Relaxed surfaces of Sr2SiLiCl (P63/mmc)

Miller indices refer to the conventional cell with roughly a = 4.5 Å, c = 14.9 Å. A slab's termination, or an adsorbate's site, needn't be the most stable one. Unless it was free, the lattice is the bulk crystal's, which may come from another functional.

A (0001) slab (4 Cl, 4 Li, 4 Si and 8 Sr atoms), relaxed in r2SCAN+rVV10:
20
Lattice="4.5379 0 0 0 7.86 0 0 0 30.4174" pbc="T T F"
Cl 0 0.105 7.992
Sr 2.269 6.727 9.491
Sr 0 2.501 9.672
Li 2.269 3.964 11.384
Si 0 5.233 11.377
Li 0 7.847 11.487
Si 2.269 1.336 11.568
Sr 2.269 6.519 13.285
Sr 0 2.664 13.38
Cl 2.269 4.016 15.232
Cl 0 7.774 15.186
Sr 2.269 1.266 17.037
Sr 0 5.271 17.132
Si 0 2.594 18.849
Li 2.269 3.943 18.931
Si 2.269 6.557 19.041
Li 0 7.826 19.034
Sr 2.269 1.429 20.746
Sr 0 5.062 20.927
Cl 2.269 3.825 22.425

A (10-12) slab (6 Cl, 6 Li, 6 Si and 12 Sr atoms), relaxed in r2SCAN+rVV10 with the first 12 atoms held:
30
Lattice="4.5379 0 0 0 16.95 0 0 0 25.8457" pbc="T T F"
Li 2.269 8.157 11.182
Li 0 16.631 11.182
Sr 2.269 14.364 11.474
Si 0 7.549 12.343
Sr 2.269 5.282 12.634
Cl 0 3.008 12.923
Cl 2.269 11.483 12.923
Sr 2.269 0.734 13.211
Si 0 15.417 13.503
Sr 2.269 8.601 14.372
Li 0 6.334 14.664
Li 2.269 14.809 14.664
Li 0 9.923 7.511
Sr 0 15.868 8.191
Si 2.269 9.253 8.817
Sr 0 7.061 9.144
Cl 2.269 4.587 9.632
Cl 0 13.391 9.712
Sr 0 2.533 9.779
Si 2.269 0.299 9.859
Sr 0 10.487 10.758
Sr 0 12.479 15.087
Si 2.269 5.717 15.987
Sr 0 3.483 16.067
Cl 0 9.575 16.134
Cl 2.269 1.428 16.213
Sr 0 15.905 16.702
Si 2.269 13.713 17.028
Sr 0 7.098 17.655
Li 0 13.042 18.335

A (10-10) slab (6 Cl, 6 Li, 6 Si and 12 Sr atoms), relaxed in r2SCAN+rVV10:
30
Lattice="4.5379 0 0 0 15.0174 0 0 0 31.1199" pbc="T T F"
Li 0 11.263 7.63
Si 2.269 11.263 9.068
Sr 0 9.419 10.299
Sr 0 13.107 10.299
Li 2.269 11.263 11.653
Cl 2.269 0.05 11.873
Cl 2.269 7.459 11.873
Sr 0 1.802 13.028
Sr 0 5.707 13.028
Si 0 11.263 13.018
Si 2.269 3.754 14.106
Sr 2.269 9.393 14.236
Sr 2.269 13.133 14.236
Li 0 3.754 15.504
Cl 0 0 15.56
Cl 0 7.509 15.56
Li 0 11.263 15.616
Sr 2.269 1.884 16.884
Sr 2.269 5.625 16.884
Si 2.269 11.263 17.014
Si 0 3.754 18.102
Sr 0 9.311 18.092
Sr 0 13.215 18.092
Cl 2.269 7.559 19.247
Cl 2.269 14.968 19.247
Li 2.269 3.754 19.467
Sr 0 1.911 20.821
Sr 0 5.598 20.821
Si 2.269 3.754 22.052
Li 0 3.754 23.49

A (11-24) slab (12 Cl, 12 Li, 12 Si and 24 Sr atoms), relaxed in r2SCAN+rVV10:
60
Lattice="7.86 0 0 0 17.5469 0 0 0 27.0473" pbc="T T F"
Sr 0.948 6.424 7.836
Sr 6.911 15.197 7.836
Li 4.156 8.245 8.405
Li 3.704 17.019 8.405
Si 6.612 8.218 8.721
Si 1.248 16.992 8.721
Cl 7.668 3.892 8.934
Cl 0.192 12.666 8.934
Sr 6.745 1.157 9.648
Sr 1.115 9.93 9.648
Sr 5.263 5.489 9.746
Sr 2.596 14.263 9.746
Si 2.609 7.183 10.399
Si 5.251 15.957 10.399
Li 7.843 7.157 10.684
Li 0.017 15.93 10.684
Cl 4.166 2.748 10.809
Cl 3.694 11.521 10.809
Sr 2.666 0.108 11.447
Sr 5.194 8.881 11.447
Sr 1.324 4.388 11.575
Sr 6.536 13.162 11.575
Li 3.936 6.115 12.524
Li 3.923 14.889 12.524
Cl 7.815 1.701 12.554
Si 6.544 6.113 12.631
Cl 0.045 10.475 12.554
Si 1.316 14.886 12.631
Sr 1.31 7.712 13.483
Sr 6.55 16.486 13.483
Sr 5.24 3.351 13.564
Sr 2.62 12.125 13.564
Si 2.614 4.951 14.417
Si 5.246 13.724 14.417
Cl 3.975 0.589 14.493
Li 0.007 4.948 14.523
Cl 3.885 9.363 14.493
Li 7.853 13.722 14.523
Sr 5.254 6.676 15.472
Sr 2.606 15.449 15.472
Sr 1.264 2.182 15.6
Sr 6.596 10.956 15.6
Cl 0.236 8.316 16.238
Cl 7.624 17.089 16.238
Li 3.913 3.907 16.363
Li 3.947 12.681 16.363
Si 6.539 3.88 16.648
Si 1.321 12.654 16.648
Sr 1.334 5.575 17.301
Sr 6.526 14.348 17.301
Sr 5.045 1.133 17.399
Sr 2.815 9.907 17.399
Cl 3.738 7.171 18.113
Cl 4.122 15.945 18.113
Si 2.682 2.845 18.326
Si 5.177 11.619 18.326
Li 0.226 2.819 18.642
Li 7.634 11.592 18.642
Sr 4.878 4.64 19.211
Sr 2.982 13.413 19.211

A (11-25) slab (12 Cl, 12 Li, 12 Si and 24 Sr atoms), relaxed in r2SCAN+rVV10 with the first 23 atoms held:
60
Lattice="7.86 0 0 3.93 18.821 0 0 0 27.6157" pbc="T T F"
Sr 5.24 7.746 11.769
Cl 7.86 0.521 11.997
Sr 6.55 12.116 12.226
Li 3.93 4.884 12.45
Si 6.55 4.884 12.45
Sr 10.48 16.473 12.674
Cl 7.86 9.247 12.903
Sr 5.24 2.021 13.131
Li 3.93 13.61 13.355
Si 9.17 13.61 13.355
Sr 9.17 6.379 13.579
Cl 7.86 17.974 13.808
Sr 2.62 10.748 14.037
Si 2.62 3.516 14.26
Li 7.86 3.516 14.26
Sr 6.55 15.105 14.484
Cl 3.93 7.879 14.713
Sr 1.31 0.654 14.942
Si 5.24 12.243 15.166
Li 7.86 12.243 15.166
Sr 5.24 5.011 15.39
Cl 3.93 16.606 15.618
Sr 6.55 9.38 15.847
Sr 8.859 5.758 7.815
Cl 7.824 3.195 8.582
Li 4.178 7.487 8.669
Sr 6.883 14.472 8.729
Si 6.63 7.414 8.916
Sr 5.309 4.502 9.55
Cl 8.039 11.833 9.542
Li 3.691 16.331 9.57
Si 9.095 16.134 9.792
Sr 8.983 9.035 9.988
Cl 3.815 1.82 10.47
Si 2.643 6.242 10.491
Sr 10.472 13.356 10.458
Li 7.874 6.13 10.7
Sr 6.79 17.843 10.832
Sr 1.286 3.236 11.262
Cl 3.759 10.516 11.3
Si 5.244 14.999 11.393
Li 7.857 14.932 11.615
Li 3.928 2.197 16.006
Si 6.551 2.129 16.247
Sr 10.461 13.894 16.225
Cl 8.096 6.699 16.388
Sr 8.936 18.124 16.78
Li 3.916 11.069 16.98
Sr 1.336 3.774 17.148
Si 9.168 10.893 17.158
Cl 8.001 15.283 17.173
Sr 2.839 8.077 17.581
Si 2.696 0.977 17.844
Sr 6.607 12.545 18.043
Li 0.235 0.819 18.062
Cl 3.777 5.311 18.1
Si 5.167 9.776 18.759
Sr 4.917 2.641 18.897
Li 7.617 9.551 18.962
Sr 2.825 11.154 19.897

A (10-17) slab (24 Cl, 24 Li, 24 Si and 48 Sr atoms), relaxed in r2SCAN+rVV10:
120
Lattice="9.0759 0 0 2.269 31.3419 0 0 0 26.6983" pbc="T T F"
Sr 2.27 19.668 7.644
Sr 6.808 19.677 7.645
Li 2.27 22.789 7.747
Li 6.808 22.803 7.745
Cl 2.264 31.257 8.091
Sr 9.073 2.909 8.189
Sr 4.538 3.203 8.193
Si 9.077 6.253 8.633
Si 4.538 21.711 8.619
Si 9.077 21.712 8.62
Si 4.533 6.301 8.687
Cl 2.271 14.043 8.651
Cl 6.808 14.029 8.658
Li 2.245 5.134 8.893
Li 6.828 5.139 8.901
Sr 2.257 8.241 9.392
Sr 6.814 8.249 9.362
Sr 4.544 15.791 9.354
Sr 9.073 15.791 9.354
Sr 4.546 24.716 9.475
Sr 9.067 24.716 9.479
Li 4.539 19.191 9.758
Li 9.078 19.191 9.758
Cl 4.507 27.583 10.007
Cl 9.104 27.584 10.007
Sr 4.403 30.823 10.116
Sr 9.206 30.825 10.119
Si 2.285 2.792 10.341
Si 6.789 2.799 10.35
Si 2.27 18.099 10.336
Si 6.808 18.1 10.335
Cl 4.578 10.326 10.461
Cl 9.045 10.307 10.456
Sr 2.27 21.31 10.949
Li 4.537 1.617 10.982
Sr 6.808 21.308 10.953
Li 9.074 1.683 11.096
Sr 2.273 12.501 11.208
Sr 6.807 12.511 11.229
Sr 4.53 4.945 11.434
Sr 9.081 4.935 11.381
Li 2.27 15.709 11.591
Li 6.808 15.713 11.61
Cl 2.266 24.311 11.767
Cl 6.805 24.302 11.775
Sr 2.268 27.585 12.119
Sr 6.805 27.596 12.078
Si 4.542 14.636 12.317
Si 9.075 14.635 12.316
Cl 6.818 7.006 12.447
Si 6.805 30.763 12.369
Cl 2.257 6.997 12.485
Si 2.267 30.795 12.487
Sr 4.538 17.782 12.632
Sr 9.079 17.781 12.632
Li 4.538 29.653 13.14
Li 9.072 29.653 13.139
Sr 4.564 9.108 13.312
Sr 9.053 9.106 13.321
Cl 4.539 20.993 13.35
Cl 9.075 20.994 13.349
Sr 2.292 1.539 13.378
Sr 6.781 1.537 13.386
Li 4.542 12.334 13.559
Li 9.075 12.334 13.559
Sr 4.535 24.206 14.066
Sr 9.076 24.205 14.066
Cl 9.087 3.648 14.214
Si 2.271 11.192 14.212
Cl 4.527 3.639 14.252
Si 6.808 11.224 14.33
Si 4.539 27.352 14.383
Si 9.072 27.351 14.382
Sr 2.27 14.402 14.579
Sr 6.809 14.391 14.62
Cl 2.272 17.676 14.931
Cl 6.809 17.685 14.923
Li 2.267 26.278 15.107
Li 6.805 26.274 15.088
Sr 2.263 5.71 15.317
Sr 6.815 5.7 15.264
Sr 2.265 29.486 15.49
Sr 6.807 29.476 15.469
Li 2.271 8.962 15.602
Li 6.808 9.028 15.717
Sr 2.268 20.677 15.749
Sr 6.806 20.679 15.746
Cl 2.3 0.339 16.242
Cl 6.767 0.319 16.237
Si 4.556 7.846 16.348
Si 9.06 7.853 16.357
Si 2.268 23.888 16.363
Si 6.806 23.887 16.363
Sr 4.407 11.162 16.579
Sr 9.211 11.164 16.582
Cl 4.509 14.403 16.691
Cl 9.107 14.404 16.692
Li 4.536 22.796 16.94
Li 9.075 22.796 16.94
Sr 4.547 17.271 17.22
Sr 9.068 17.271 17.223
Sr 4.531 2.396 17.336
Sr 9.088 2.404 17.306
Sr 4.541 26.196 17.344
Sr 9.069 26.195 17.344
Li 4.517 5.506 17.797
Li 9.1 5.511 17.805
Si 6.812 4.344 18.011
Cl 2.267 27.944 18.047
Cl 6.806 27.957 18.041
Si 2.268 4.392 18.065
Si 4.536 20.275 18.079
Si 9.075 20.276 18.079
Sr 6.807 7.442 18.506
Sr 2.272 7.736 18.51
Cl 2.274 10.73 18.608
Li 2.268 19.198 18.951
Li 6.806 19.184 18.953
Sr 2.268 22.319 19.055
Sr 6.806 22.31 19.053

A (11-23) slab (12 Cl, 12 Li, 12 Si and 24 Sr atoms), relaxed in r2SCAN+rVV10 with the first 23 atoms held:
60
Lattice="7.86 0 0 3.93 16.4881 0 0 0 28.313" pbc="T T F"
Sr 6.55 16.328 11.833
Cl 3.93 5.902 12.09
Sr 5.24 11.965 12.347
Si 5.24 1.546 12.607
Li 7.86 1.546 12.607
Sr 9.17 7.616 12.866
Cl 7.86 13.678 13.123
Sr 2.62 3.252 13.38
Li 3.93 9.322 13.64
Si 6.55 9.322 13.64
Sr 10.48 15.391 13.9
Cl 7.86 4.966 14.156
Sr 9.17 11.028 14.413
Si 1.31 0.609 14.673
Li 3.93 0.609 14.673
Sr 5.24 6.679 14.933
Cl 3.93 12.741 15.19
Sr 6.55 2.316 15.446
Si 2.62 8.385 15.706
Li 7.86 8.385 15.706
Sr 6.55 14.454 15.966
Cl 3.93 4.029 16.223
Sr 5.24 10.091 16.48
Sr 2.962 1.441 7.865
Li 7.604 3.328 8.265
Si 5.141 3.356 8.561
Sr 8.878 9.304 8.839
Cl 8.038 15.523 9.216
Li 4.186 11.153 9.321
Sr 2.736 5.049 9.371
Si 6.643 11.083 9.599
Sr 6.524 0.682 9.856
Cl 8.048 6.72 10.198
Si 1.303 2.449 10.356
Sr 8.984 12.915 10.354
Li 3.935 2.444 10.62
Sr 5.312 8.491 10.806
Cl 3.707 14.543 11.203
Sr 6.559 4.198 11.262
Si 2.647 10.231 11.373
Li 7.881 10.225 11.634
Li 3.921 16.196 16.666
Si 9.159 16.101 16.801
Cl 8.012 11.832 17.025
Sr 9.132 5.75 17.127
Sr 2.655 1.423 17.661
Li 3.915 7.517 17.708
Si 6.531 7.519 17.935
Sr 10.666 13.531 17.928
Cl 7.678 3.246 18.07
Sr 9.167 9.303 18.466
Si 5.129 15.325 18.675
Cl 3.747 10.943 19.033
Li 7.588 15.175 18.962
Sr 5.022 4.882 19.057
Sr 6.727 0.698 19.404
Si 2.67 6.734 19.765
Cl 4.352 2.272 20.009
Li 8.077 6.678 20.062
Sr 4.879 8.596 20.434

A (10-16) slab (10 Cl, 10 Li, 10 Si and 20 Sr atoms), relaxed in r2SCAN+rVV10 with the first 17 atoms held:
50
Lattice="4.5379 0 0 0 27.9559 0 0 0 25.7764" pbc="T T F"
Sr 2.269 23.244 11.039
Si 2.269 4.945 11.57
Sr 2.269 8.162 11.743
Cl 2.269 11.382 11.922
Cl 0 25.36 11.922
Sr 2.269 14.602 12.101
Si 2.269 17.818 12.274
Sr 2.269 27.475 12.805
Li 2.269 2.736 12.978
Li 0 16.713 12.978
Sr 0 19.93 13.15
Si 0 1.631 13.681
Sr 0 4.847 13.854
Cl 0 8.067 14.033
Cl 2.269 22.045 14.033
Sr 0 11.287 14.213
Si 0 14.504 14.385
Cl 0 4.07 7.926
Cl 2.269 18.137 7.924
Sr 2.269 21.089 7.918
Si 2.269 24.382 8.198
Li 2.269 9.018 8.406
Li 0 23.263 8.48
Sr 2.269 5.817 8.561
Sr 0 26.381 8.854
Si 0 8.319 9.435
Sr 0 11.321 9.83
Sr 0 17.81 9.817
Cl 2.269 0.552 9.92
Cl 0 14.239 10.069
Si 0 21.109 10.142
Sr 0 2.757 10.597
Li 0 6.003 10.835
Li 2.269 19.958 10.826
Sr 0 24.123 14.943
Li 2.269 13.445 15.11
Sr 2.269 16.752 15.237
Li 0 27.444 15.221
Sr 2.269 1.696 15.901
Cl 2.269 5.014 15.928
Si 2.269 26.388 15.991
Cl 0 18.799 16.061
Sr 2.269 7.991 16.249
Si 2.269 11.124 16.538
Sr 2.269 20.918 17.096
Sr 0 13.306 17.308
Li 2.269 23.989 17.417
Li 0 10.195 17.568
Si 0 22.87 17.707
Sr 0 25.974 18.121

A (10-16) slab (10 Cl, 10 Li, 10 Si and 20 Sr atoms), relaxed in r2SCAN+rVV10 with the first 18 atoms held:
50
Lattice="4.5379 0 0 0 27.9559 0 0 0 25.9556" pbc="T T F"
Sr 0 5.233 11.039
Si 0 14.89 11.57
Sr 0 18.106 11.743
Cl 2.269 7.348 11.922
Cl 0 21.326 11.922
Sr 0 24.547 12.101
Si 0 27.763 12.274
Sr 0 9.464 12.805
Li 0 12.68 12.978
Li 2.269 26.658 12.978
Sr 2.269 1.918 13.15
Si 2.269 11.575 13.681
Sr 2.269 14.791 13.854
Cl 0 4.034 14.033
Cl 2.269 18.012 14.033
Sr 2.269 21.232 14.213
Si 2.269 24.448 14.385
Sr 2.269 6.149 14.916
Cl 0 0.122 7.923
Sr 0 3.061 7.917
Si 0 6.363 8.195
Li 0 19.156 8.384
Li 2.269 5.243 8.461
Sr 0 16.045 8.624
Sr 2.269 8.341 8.85
Si 2.269 18.249 9.409
Sr 2.269 21.369 9.748
Sr 2.269 27.699 9.813
Cl 0 10.532 9.941
Cl 2.269 24.279 10.048
Si 2.269 3.098 10.136
Sr 2.269 12.653 10.683
Li 0 1.932 10.817
Li 2.269 15.949 10.838
Li 0 23.393 15.125
Li 2.269 9.44 15.214
Sr 0 26.652 15.354
Sr 0 11.62 15.926
Cl 0 15.051 15.907
Si 0 8.392 15.967
Cl 2.269 0.84 16.072
Sr 0 18.05 16.169
Si 0 21.065 16.51
Sr 0 2.913 17.084
Li 0 5.998 17.395
Sr 2.269 23.571 17.396
Li 2.269 20.354 17.547
Si 2.269 4.895 17.686
Cl 0 25.313 18.031
Sr 2.269 7.989 18.115

A (10-15) slab (20 Cl, 20 Li, 20 Si and 40 Sr atoms), relaxed in r2SCAN+rVV10:
100
Lattice="4.5379 0 0 0 49.4628 0 0 0 27.3318" pbc="T T F"
Li 0 34.851 7.835
Cl 0 4.543 7.854
Li 2.269 9.539 7.871
Sr 0 31.735 8.162
Sr 2.269 6.341 8.273
Si 0 21.781 8.7
Sr 0 18.52 8.768
Si 2.269 33.865 8.845
Si 0 8.903 8.929
Sr 2.269 23.815 8.999
Si 2.269 46.415 8.984
Cl 0 14.779 9.137
Sr 2.269 36.99 9.145
Sr 2.269 43.108 9.129
Li 2.269 20.649 9.211
Sr 0 48.475 9.268
Sr 0 11.898 9.352
Cl 2.269 39.902 9.446
Li 0 45.294 9.503
Cl 0 26.096 9.808
Cl 2.269 1.237 10.144
Li 2.269 31.585 10.332
Li 0 6.694 10.481
Sr 2.269 28.239 10.454
Sr 0 3.423 10.636
Si 2.269 18.576 10.934
Si 0 30.543 11.058
Sr 2.269 15.38 11.173
Sr 0 33.85 11.19
Sr 2.269 8.898 11.25
Cl 2.269 12.097 11.345
Si 0 43.314 11.31
Si 2.269 5.753 11.364
Sr 0 40.129 11.488
Sr 0 20.882 11.65
Cl 0 36.888 11.713
Li 0 17.589 11.855
Sr 2.269 45.599 11.955
Li 2.269 42.329 12.221
Cl 2.269 23.019 12.413
Li 0 28.429 12.709
Cl 0 47.752 12.718
Sr 0 25.182 12.837
Li 2.269 3.669 12.984
Sr 2.269 0.457 13.175
Sr 2.269 30.624 13.404
Si 0 15.546 13.517
Si 2.269 27.423 13.487
Sr 0 5.883 13.577
Cl 0 9.119 13.666
Cl 2.269 33.85 13.666
Si 0 2.692 13.815
Sr 0 12.355 13.755
Si 2.269 40.277 13.844
Sr 2.269 37.077 13.927
Sr 2.269 17.781 14.157
Li 2.269 14.568 14.348
Sr 0 42.518 14.494
Cl 0 19.948 14.613
Li 0 39.271 14.623
Cl 2.269 44.681 14.919
Li 2.269 25.372 15.111
Sr 2.269 22.101 15.377
Li 0 0.649 15.477
Cl 0 30.812 15.619
Sr 0 46.818 15.681
Sr 0 27.571 15.844
Cl 2.269 6.141 15.987
Si 2.269 12.485 15.968
Si 0 24.386 16.022
Sr 2.269 9.339 16.081
Sr 0 33.85 16.142
Sr 2.269 2.857 16.159
Si 0 37.157 16.273
Si 2.269 49.125 16.397
Sr 0 14.815 16.695
Li 0 11.544 16.851
Sr 2.269 39.462 16.878
Li 2.269 36.116 17
Cl 2.269 17.001 17.188
Cl 0 41.604 17.524
Li 0 22.407 17.829
Cl 2.269 27.799 17.886
Sr 0 6.34 17.98
Sr 0 19.225 18.064
Li 2.269 47.051 18.121
Cl 0 3.459 18.195
Sr 2.269 24.593 18.203
Sr 2.269 30.711 18.187
Si 2.269 21.285 18.348
Sr 2.269 43.885 18.333
Si 0 9.335 18.402
Si 2.269 33.836 18.487
Si 0 45.919 18.632
Sr 0 49.18 18.564
Sr 2.269 11.897 19.059
Sr 0 35.966 19.17
Li 2.269 8.699 19.461
Cl 0 13.694 19.478
Li 0 32.849 19.497

A (10-15) slab (20 Cl, 20 Li, 20 Si and 40 Sr atoms), relaxed in r2SCAN+rVV10:
100
Lattice="4.5379 0 0 0 49.4628 0 0 0 27.3318" pbc="T T F"
Cl 0 4.66 7.766
Li 0 34.744 7.833
Li 2.269 9.666 7.863
Sr 2.269 6.457 8.213
Sr 0 31.62 8.18
Si 0 21.657 8.815
Si 0 8.992 8.921
Sr 0 18.396 8.929
Si 2.269 33.806 8.867
Si 2.269 46.38 8.919
Sr 2.269 43.103 9.051
Cl 0 14.915 9.241
Sr 2.269 23.701 9.152
Sr 2.269 36.91 9.196
Sr 0 48.441 9.243
Sr 0 11.994 9.343
Li 2.269 20.576 9.257
Cl 2.269 39.837 9.374
Li 0 45.302 9.366
Cl 0 26.005 9.924
Cl 2.269 1.247 10.025
Li 0 6.756 10.428
Li 2.269 31.541 10.365
Sr 0 3.478 10.517
Sr 2.269 28.193 10.508
Si 2.269 18.559 11.096
Si 0 30.515 11.121
Sr 2.269 8.955 11.231
Sr 0 33.797 11.204
Si 0 43.31 11.23
Si 2.269 5.796 11.295
Sr 2.269 15.378 11.309
Cl 2.269 12.147 11.397
Sr 0 40.124 11.413
Cl 0 36.883 11.609
Sr 0 20.844 11.755
Sr 2.269 45.591 11.865
Li 0 17.59 12.018
Li 2.269 42.335 12.133
Cl 2.269 23.02 12.461
Cl 0 47.765 12.577
Li 0 28.421 12.78
Li 2.269 3.695 12.867
Sr 0 25.181 12.928
Sr 2.269 0.478 13.03
Sr 2.269 30.618 13.447
Sr 0 5.902 13.517
Si 0 15.534 13.645
Si 2.269 27.422 13.571
Si 0 2.704 13.687
Cl 0 9.119 13.666
Cl 2.269 33.85 13.666
Sr 0 12.336 13.815
Si 2.269 40.279 13.761
Sr 2.269 37.083 13.885
Sr 2.269 17.76 14.302
Sr 0 42.519 14.403
Li 2.269 14.543 14.465
Li 0 39.28 14.551
Cl 0 19.935 14.755
Cl 2.269 44.681 14.871
Li 2.269 25.366 15.199
Li 0 0.648 15.314
Sr 2.269 22.11 15.466
Sr 0 46.856 15.577
Cl 0 30.818 15.723
Cl 2.269 6.091 15.935
Sr 0 27.576 15.919
Sr 2.269 2.86 16.023
Si 2.269 12.442 16.037
Sr 2.269 9.282 16.101
Si 0 24.391 16.102
Sr 0 33.903 16.128
Si 0 37.186 16.211
Si 2.269 49.142 16.236
Sr 0 14.76 16.815
Sr 2.269 39.508 16.824
Li 0 11.481 16.904
Li 2.269 36.159 16.966
Cl 2.269 16.991 17.306
Cl 0 41.696 17.408
Sr 0 6.244 17.989
Li 0 22.398 17.966
Cl 2.269 27.864 17.958
Cl 0 3.323 18.09
Sr 0 19.26 18.089
Sr 2.269 30.791 18.136
Li 2.269 47.124 18.075
Sr 2.269 44 18.18
Sr 2.269 24.598 18.281
Si 0 9.245 18.411
Si 2.269 21.321 18.412
Sr 0 49.304 18.402
Si 2.269 33.895 18.465
Si 0 46.044 18.516
Sr 2.269 11.781 19.119
Sr 0 36.08 19.151
Li 2.269 8.572 19.469
Li 0 32.957 19.499
Cl 0 13.578 19.566

A (10-17) slab (12 Cl, 12 Li, 12 Si and 24 Sr atoms), relaxed in r2SCAN+rVV10 with the first 23 atoms held:
60
Lattice="4.5379 0 0 2.269 31.3419 0 0 0 26.6164" pbc="T T F"
Sr 4.538 4.996 11.384
Sr 2.269 12.548 11.548
Cl 2.269 24.443 11.466
Li 2.269 15.745 11.937
Sr 2.269 27.644 11.862
Si 2.269 30.841 12.251
Cl 2.269 7.047 12.408
Si 4.538 14.595 12.565
Li 4.538 29.691 12.878
Sr 4.538 17.793 12.953
Sr 2.269 1.547 13.267
Cl 4.538 20.993 13.349
Sr 4.538 9.098 13.431
Sr 4.538 24.194 13.745
Li 4.538 12.296 13.82
Si 4.538 27.392 14.134
Cl 4.538 3.598 14.291
Si 2.269 11.146 14.448
Sr 2.269 14.343 14.836
Li 2.269 26.242 14.761
Cl 2.269 17.544 15.232
Sr 2.269 29.439 15.15
Sr 2.269 5.649 15.314
Li 2.269 22.578 7.695
Sr 2.269 19.462 7.841
Cl 4.538 0.114 7.925
Sr 4.538 3.045 8.119
Si 4.538 6.324 8.626
Si 4.538 21.585 8.666
Li 2.269 5.203 8.803
Cl 2.269 14.006 8.928
Sr 4.538 24.68 9.241
Sr 2.269 8.291 9.453
Sr 4.538 15.746 9.646
Cl 4.538 27.55 9.78
Sr 4.538 30.935 9.787
Li 4.538 19.141 10.014
Si 2.269 2.935 10.334
Cl 4.538 10.298 10.646
Si 2.269 18.083 10.636
Li 4.538 1.716 10.934
Sr 2.269 21.318 10.996
Sr 2.269 20.658 15.699
Li 2.269 8.92 15.849
Cl 2.269 0.257 16.07
Si 2.269 23.898 16.064
Si 4.538 7.8 16.535
Sr 4.538 11.072 16.665
Li 4.538 22.836 16.68
Cl 4.538 14.338 16.937
Sr 4.538 26.24 17.052
Sr 4.538 2.214 17.216
Sr 4.538 17.272 17.489
Li 4.538 5.29 17.771
Cl 2.269 27.966 17.782
Si 2.269 4.163 17.978
Si 4.538 20.382 18.022
Sr 2.269 7.226 18.631
Sr 2.269 22.492 18.848
Li 2.269 19.37 18.994

A (21-30) slab (16 Cl, 16 Li, 16 Si and 32 Sr atoms), relaxed in r2SCAN+rVV10:
80
Lattice="12.0063 0 0 0 15.0174 0 0 0 28.7685" pbc="T T F"
Li 0.195 11.263 7.602
Si 2.766 11.263 8.337
Sr 5.04 9.296 8.891
Sr 5.04 13.23 8.891
Li 8.139 11.263 8.982
Cl 7.524 0.058 9.518
Cl 7.524 7.451 9.518
Si 10.517 11.263 9.682
Sr 10.115 1.818 9.845
Sr 10.115 5.691 9.845
Sr 1.014 9.388 10.143
Sr 1.014 13.138 10.143
Si 0.491 3.754 10.173
Li 2.995 3.754 10.308
Li 3.527 11.263 10.786
Cl 3.608 7.531 10.925
Cl 3.608 14.995 10.925
Si 6.119 11.263 11.117
Sr 6.044 1.78 11.365
Sr 6.044 5.729 11.365
Si 8.444 3.754 11.65
Sr 8.695 9.416 11.571
Sr 8.695 13.11 11.571
Li 11.277 11.263 12.137
Cl 11.087 0.026 12.226
Li 10.995 3.754 12.217
Cl 11.087 7.483 12.226
Sr 1.604 1.886 12.548
Sr 1.604 5.622 12.548
Si 1.821 11.263 12.714
Si 4.198 3.754 12.982
Sr 4.378 9.385 13.194
Sr 4.378 13.141 13.194
Li 6.785 3.754 13.642
Cl 6.833 0 13.707
Cl 6.833 7.509 13.707
Li 7.011 11.263 13.675
Si 9.526 11.263 14.129
Sr 9.39 1.861 14.2
Sr 9.39 5.648 14.2
Si 11.913 3.754 14.64
Sr 0.044 9.369 14.569
Sr 0.044 13.157 14.569
Cl 2.6 0 15.062
Li 2.423 3.754 15.094
Cl 2.6 7.509 15.062
Li 2.649 11.263 15.127
Sr 5.056 1.876 15.575
Sr 5.056 5.632 15.575
Si 5.236 11.263 15.787
Si 7.612 3.754 16.054
Sr 7.83 9.395 16.221
Sr 7.83 13.131 16.221
Cl 10.353 7.534 16.542
Cl 10.353 14.992 16.542
Li 10.163 3.754 16.632
Li 10.445 11.263 16.552
Si 0.989 11.263 17.119
Sr 0.739 1.907 17.197
Sr 0.739 5.602 17.197
Sr 3.389 9.289 17.403
Sr 3.389 13.238 17.403
Si 3.315 3.754 17.652
Cl 5.826 0.023 17.843
Cl 5.826 7.486 17.843
Li 5.907 3.754 17.982
Li 6.439 11.263 18.461
Sr 8.42 1.879 18.625
Sr 8.42 5.63 18.625
Si 8.942 11.263 18.596
Sr 11.324 9.327 18.923
Sr 11.324 13.199 18.923
Si 10.923 3.754 19.086
Cl 1.91 7.566 19.25
Cl 1.91 14.96 19.25
Li 1.295 3.754 19.787
Sr 4.394 1.787 19.877
Sr 4.394 5.721 19.877
Si 6.667 3.754 20.431
Li 9.238 3.754 21.167
